Relaxed structures from a DFT study of the reaction O-Zr(C5H5)(NMe2)2* + NH2 → O-Zr(C5H5)(NMe2)(NMeCH2)* + NH3 (hydrogen abstraction by a radical; following O-H* + ZrCp(NMe2)3 → O-Zr(C5H5)(NMe2)2* + HNMe2; the grafted Zr is bonded to one O of the surface) on α-cristobalite SiO2(101) with 4.9 single silanols per nm²

They can include metastable forms, forms that only their symmetry keeps from distorting, and reference structures, such as a clean host or a free molecule. Many lattices were held, and may come from another functional. Learned potentials proposed many of the starting structures, and made any amorphous part.

A slab (9 C, 34 H, 3 N, 64 O, 32 Si and 1 Zr atoms, net moment 1 μB), relaxed in r2SCAN+rVV10 with the first 40 atoms held:
143
Lattice="12.8567 0 0 -2.0524 12.6918 0 0 0 27.5" pbc="T T F"
H 7.08 2.814 6
H 3.353 5.987 6
H -0.375 9.16 6
H 8.755 12.333 6
H 1.73 0.184 6.474
H 10.859 3.357 6.474
H 7.132 6.53 6.474
H 3.405 9.703 6.474
O 5.86 1.102 7.332
O 2.133 4.275 7.332
O 11.262 7.448 7.332
O 7.535 10.621 7.332
Si 6.589 2.542 7.355
Si 2.862 5.715 7.355
Si -0.866 8.888 7.355
Si 8.264 12.061 7.355
Si 2.254 0.294 7.843
O 9.266 0.518 7.774
Si 11.383 3.467 7.843
O 5.539 3.691 7.774
Si 7.656 6.64 7.843
O 1.812 6.864 7.774
Si 3.929 9.813 7.843
O 10.942 10.037 7.774
O 0 2.816 7.898
O 9.129 5.989 7.898
O 5.402 9.162 7.898
O 1.675 12.335 7.898
Si 5.232 0.017 8.345
O 2.383 1.84 8.29
Si 1.505 3.19 8.345
O 11.512 5.013 8.29
Si 10.634 6.363 8.345
O 7.785 8.186 8.29
Si 6.907 9.536 8.345
O 4.058 11.358 8.29
O 7.806 2.577 8.414
O 4.078 5.75 8.414
O 0.351 8.923 8.414
O 9.48 12.096 8.414
Si 9.109 1.721 8.851
O 10.409 2.678 8.866
Si 5.376 4.891 8.861
O 6.681 5.846 8.866
Si 1.649 8.064 8.852
O 2.954 9.018 8.867
Si 10.778 11.238 8.85
O -0.774 12.191 8.867
O 5.225 0.626 9.846
O 1.522 3.868 9.802
O 10.665 7.01 9.82
O 6.951 10.17 9.824
O 1.445 7.475 10.343
O 10.553 10.657 10.34
O 8.936 1.15 10.352
O 5.182 4.333 10.37
O 0.137 2.149 11.205
Si 0.874 3.595 11.246
O 9.189 5.345 11.213
O 5.477 8.502 11.222
Si 4.599 0.399 11.322
Si 9.983 6.757 11.253
Si 6.268 9.92 11.256
O 1.744 11.685 11.337
O -0.185 4.765 11.601
O 8.966 7.964 11.588
O 5.255 11.136 11.564
O 3.605 1.619 11.684
Si 9.421 1.374 11.881
Si 5.652 4.528 11.912
Si 1.922 7.681 11.876
Si 11.064 10.848 11.863
O 10.901 0.782 12.135
O 7.132 3.927 12.142
O 3.399 7.069 12.106
O -0.335 10.196 12.055
O -1.658 12.414 12.247
O 9.518 2.941 12.261
O 2.052 3.656 12.341
O 5.777 6.097 12.299
O 2.045 9.235 12.27
O 5.795 0.405 12.417
Si 12.459 1.127 12.351
Si 8.678 4.314 12.363
O 11.137 6.767 12.389
Si 4.935 7.472 12.358
O 7.414 9.933 12.397
Si 1.193 10.607 12.423
Si -0.4 5.898 12.74
Si 8.742 9.077 12.745
Si 5.08 12.245 12.737
O 8.38 0.58 12.826
Si 3.325 2.761 12.808
O 0.88 6.883 12.829
O 10.008 10.083 12.834
O 4.622 3.742 12.882
O -0.147 1.828 13.806
O 8.912 5.022 13.818
O 5.109 8.204 13.814
O 1.355 11.178 13.905
H 0.788 1.919 14.073
H 9.825 4.99 14.144
H 4.834 10.523 14.113
O 2.822 2.148 14.205
O -0.761 5.202 14.171
H 6.007 8.198 14.176
O 8.424 8.341 14.165
O 4.952 11.481 14.167
H 8.717 7.426 14.255
H -0.329 4.366 14.383
H 3.255 1.502 14.874
H 10.754 11.569 14.94
H -0.66 12.584 14.894
H 3.153 8.855 15.311
H 5.732 0.519 15.399
C -1.351 12.059 15.573
H 5.262 2.182 15.787
Zr 1.3 11.352 15.899
H 11.695 1.869 15.999
C 5.187 1.135 16.12
H 0.2 0.157 16.172
N 3.79 0.717 16.209
C 2.835 9.385 16.2
H 4.38 10.983 16.406
N -0.648 11.114 16.415
H 10.559 9.821 16.565
H 0.976 8.309 16.788
C 3.491 10.499 16.783
N 12.041 1.716 16.955
H 3.121 2.57 16.981
C 1.693 9.095 16.983
H 5.699 1.061 17.091
C 3.081 1.498 17.221
C -1.558 10.324 17.205
H 2.027 1.214 17.272
H 11.282 1.179 17.394
H -1.023 9.562 17.772
C 2.756 10.891 17.927
H 10.741 10.955 17.914
C 1.647 10.027 18.049
H 3.528 1.365 18.218
H 2.992 11.721 18.579
H 0.888 10.083 18.816

A slab (9 C, 34 H, 3 N, 64 O, 32 Si and 1 Zr atoms, net moment 1 μB), relaxed in r2SCAN+rVV10 with the first 40 atoms held:
143
Lattice="12.8567 0 0 -2.0524 12.6918 0 0 0 27.5" pbc="T T F"
H 7.08 2.814 6
H 3.353 5.987 6
H -0.375 9.16 6
H 8.755 12.333 6
H 1.73 0.184 6.474
H 10.859 3.357 6.474
H 7.132 6.53 6.474
H 3.405 9.703 6.474
O 5.86 1.102 7.332
O 2.133 4.275 7.332
O 11.262 7.448 7.332
O 7.535 10.621 7.332
Si 6.589 2.542 7.355
Si 2.862 5.715 7.355
Si -0.866 8.888 7.355
Si 8.264 12.061 7.355
Si 2.254 0.294 7.843
O 9.266 0.518 7.774
Si 11.383 3.467 7.843
O 5.539 3.691 7.774
Si 7.656 6.64 7.843
O 1.812 6.864 7.774
Si 3.929 9.813 7.843
O 10.942 10.037 7.774
O 0 2.816 7.898
O 9.129 5.989 7.898
O 5.402 9.162 7.898
O 1.675 12.335 7.898
Si 5.232 0.017 8.345
O 2.383 1.84 8.29
Si 1.505 3.19 8.345
O 11.512 5.013 8.29
Si 10.634 6.363 8.345
O 7.785 8.186 8.29
Si 6.907 9.536 8.345
O 4.058 11.358 8.29
O 7.806 2.577 8.414
O 4.078 5.75 8.414
O 0.351 8.923 8.414
O 9.48 12.096 8.414
Si 10.775 11.235 8.847
Si 9.108 1.72 8.851
O 10.409 2.676 8.866
Si 5.379 4.892 8.86
O 6.681 5.848 8.866
Si 1.649 8.065 8.854
O 2.954 9.019 8.866
O -0.775 12.188 8.868
O 5.229 0.63 9.848
O 1.511 3.863 9.811
O 10.665 7.026 9.809
O 6.971 10.17 9.823
O 8.927 1.145 10.349
O 10.526 10.633 10.324
O 5.208 4.33 10.372
O 1.452 7.488 10.352
O 0.14 2.15 11.214
O 9.241 5.327 11.211
Si 10.009 6.754 11.248
O 5.502 8.491 11.206
Si 4.617 0.375 11.326
Si 0.877 3.597 11.268
Si 6.294 9.907 11.254
O 1.759 11.664 11.304
O 8.965 7.94 11.592
O 5.276 11.117 11.565
O 3.62 1.579 11.737
O -0.159 4.769 11.667
Si 11.063 10.822 11.836
Si 9.432 1.355 11.875
Si 5.693 4.529 11.91
Si 1.935 7.684 11.885
O -0.334 10.158 11.981
O 10.906 0.738 12.098
O 3.418 7.08 12.103
O 7.176 3.942 12.159
O -1.641 12.388 12.197
Si 12.461 1.092 12.324
O 9.544 2.917 12.261
O 2.077 3.628 12.348
O 5.796 6.097 12.302
Si 4.957 7.473 12.348
O 2.056 9.24 12.295
O 5.807 0.364 12.427
Si 8.732 4.306 12.372
O 11.174 6.801 12.358
O 7.433 9.914 12.405
Si 1.175 10.597 12.38
Si 8.762 9.055 12.747
Si 5.103 12.218 12.742
O 8.391 0.565 12.826
Si 3.364 2.762 12.815
Si -0.392 5.921 12.797
O 10.028 10.063 12.834
O 4.662 3.735 12.875
O 0.913 6.888 12.854
O -0.15 1.739 13.798
O 8.999 5.015 13.819
O 5.144 8.213 13.801
O 1.254 11.218 13.854
H 0.789 1.894 13.992
H 9.927 5.005 14.116
H 4.928 10.482 14.11
O -0.806 5.323 14.229
H 8.746 7.402 14.249
H 6.042 8.185 14.162
O 8.46 8.323 14.175
O 4.982 11.446 14.169
O 2.895 2.217 14.267
H -0.176 4.766 14.802
H 3.306 1.522 14.885
H 3.044 8.933 14.978
H 10.551 12.113 15.152
H 5.697 0.36 15.319
H 1.588 3.492 15.385
H 1.25 0.437 15.595
C -1.381 12.216 15.714
H 5.37 2.024 15.834
N 0.73 3.839 15.812
Zr 1.169 11.321 15.831
C 2.686 9.328 15.919
H 10.464 9.836 15.887
H 0.153 3.027 16.014
C 5.236 0.964 16.104
N 3.819 0.634 16.242
H 0.804 8.184 16.247
H 4.222 10.863 16.427
N -0.841 11.174 16.395
C 1.506 8.931 16.594
H 0.979 4.27 16.696
C 11.084 10.113 16.748
C 3.313 10.34 16.689
H 5.79 0.788 17.039
H 3.293 2.485 17.13
H -1.237 9.229 17.09
C 3.228 1.403 17.33
H 2.172 1.149 17.465
H 10.414 10.449 17.549
C 1.406 9.699 17.781
C 2.52 10.566 17.84
H 3.746 1.219 18.284
H 0.605 9.651 18.506
H 2.722 11.292 18.617

A slab (9 C, 31 H, 2 N, 64 O, 32 Si and 1 Zr atoms, net moment 1 μB), relaxed in r2SCAN+rVV10 with the first 40 atoms held:
139
Lattice="12.8567 0 0 -2.0524 12.6918 0 0 0 27.5" pbc="T T F"
H 7.08 2.814 6
H 3.353 5.987 6
H -0.375 9.16 6
H 8.755 12.333 6
H 1.73 0.184 6.474
H 10.859 3.357 6.474
H 7.132 6.53 6.474
H 3.405 9.703 6.474
O 5.86 1.102 7.332
O 2.133 4.275 7.332
O 11.262 7.448 7.332
O 7.535 10.621 7.332
Si 6.589 2.542 7.355
Si 2.862 5.715 7.355
Si -0.866 8.888 7.355
Si 8.264 12.061 7.355
Si 2.254 0.294 7.843
O 9.266 0.518 7.774
Si 11.383 3.467 7.843
O 5.539 3.691 7.774
Si 7.656 6.64 7.843
O 1.812 6.864 7.774
Si 3.929 9.813 7.843
O 10.942 10.037 7.774
O 0 2.816 7.898
O 9.129 5.989 7.898
O 5.402 9.162 7.898
O 1.675 12.335 7.898
Si 5.232 0.017 8.345
O 2.383 1.84 8.29
Si 1.505 3.19 8.345
O 11.512 5.013 8.29
Si 10.634 6.363 8.345
O 7.785 8.186 8.29
Si 6.907 9.536 8.345
O 4.058 11.358 8.29
O 7.806 2.577 8.414
O 4.078 5.75 8.414
O 0.351 8.923 8.414
O 9.48 12.096 8.414
Si 9.109 1.72 8.854
O 10.408 2.679 8.865
Si 5.378 4.892 8.857
O 6.681 5.847 8.865
Si 1.65 8.066 8.854
O 2.955 9.018 8.866
Si 10.777 11.237 8.851
O -0.775 12.191 8.867
O 5.22 0.65 9.837
O 1.523 3.848 9.812
O 10.667 7.006 9.823
O 6.946 10.174 9.823
O 10.546 10.648 10.335
O 8.942 1.149 10.357
O 5.192 4.33 10.363
O 1.453 7.497 10.356
O 0.103 2.154 11.233
O 9.204 5.33 11.217
O 5.469 8.504 11.211
Si 4.585 0.401 11.304
Si 0.864 3.585 11.254
Si 9.987 6.749 11.255
Si 6.264 9.917 11.255
O 1.735 11.683 11.268
O -0.174 4.78 11.589
O 8.955 7.945 11.586
O 5.251 11.126 11.583
O 3.593 1.613 11.708
Si 9.417 1.362 11.893
Si 5.665 4.539 11.9
Si 1.919 7.706 11.894
Si 11.054 10.84 11.861
O -0.34 10.188 12.043
O 3.395 7.093 12.134
O 10.891 0.765 12.161
O 7.139 3.932 12.15
O -1.66 12.405 12.23
O 9.519 2.93 12.275
O 5.781 6.108 12.281
O 2.036 9.261 12.303
O 5.782 0.392 12.398
Si 12.452 1.108 12.374
O 2.036 3.641 12.358
Si 8.688 4.307 12.371
O 11.137 6.766 12.395
Si 4.939 7.482 12.359
O 7.411 9.922 12.395
Si 1.18 10.639 12.387
Si -0.395 5.901 12.738
Si 8.737 9.062 12.739
Si 5.063 12.237 12.748
O 8.36 0.578 12.83
Si 3.334 2.782 12.809
O 0.872 6.903 12.838
O 10.004 10.062 12.823
O 4.627 3.762 12.866
O -0.129 1.784 13.833
O 8.924 5.018 13.825
O 5.147 8.207 13.813
O 1.335 11.314 13.826
H 0.796 1.749 14.133
H 9.835 4.975 14.154
O -0.74 5.176 14.159
H 8.705 7.41 14.247
H 6.054 8.202 14.152
O 8.414 8.326 14.159
H 4.857 10.544 14.17
O 4.893 11.508 14.192
O 2.898 2.21 14.254
H -0.345 4.308 14.311
H 5.887 1.306 14.581
H 3.485 1.699 14.889
H -1.144 10.371 14.96
H 3.231 9.152 15.119
C 5.704 1.499 15.637
C -1.507 11.192 15.566
H 5.654 2.588 15.774
H 10.298 11.234 15.833
Zr 1.425 11.737 15.765
H 0.708 8.649 15.85
C 2.739 9.557 15.993
N -0.643 12.148 15.979
N 4.457 0.872 16.054
H 6.56 1.121 16.214
H 12.688 0.804 16.308
C 1.405 9.282 16.384
C 0.798 0.538 16.745
H 1.429 1.429 16.725
C 3.302 10.439 16.943
H 4.3 10.856 16.912
C 4.1 1.29 17.406
H 3.755 2.334 17.431
C 1.138 10.002 17.573
H 0.634 0.249 17.793
H 3.276 0.682 17.812
C 2.314 10.712 17.92
H 4.948 1.187 18.098
H 0.2 10.006 18.113
H 2.436 11.352 18.784
